Relaxed structures: Ag3Sb with Cu on 4 of 18 Ag sites

The cell and atoms relaxed within their starting symmetry. The learned potential PET-MAD chose the sites of any additives.

The crystal (Ag14Cu4Sb6), relaxed in r2SCAN:
{"group": "P-1", "cell": {"a": 7.159, "b": 7.62, "c": 9.287, "alpha": 78.05, "beta": 83.06, "gamma": 65.51}, "sites": [["Ag", "2i", 0.115, 0.1864, 0.0696], ["Ag", "2i", 0.1276, 0.8005, 0.2036], ["Ag", "2i", 0.2463, 0.1589, 0.6085], ["Ag", "2i", 0.3038, 0.4746, 0.0284], ["Ag", "2i", 0.3594, 0.1871, 0.3012], ["Ag", "2i", 0.4811, 0.5213, 0.7204], ["Ag", "2i", 0.4854, 0.1434, 0.8662], ["Cu", "2i", 0.0131, 0.1388, 0.4053], ["Cu", "2i", 0.1447, 0.5551, 0.4606], ["Sb", "2i", 0.0533, 0.5004, 0.7549], ["Sb", "2i", 0.2771, 0.8669, 0.8903], ["Sb", "2i", 0.348, 0.8039, 0.4516]]}
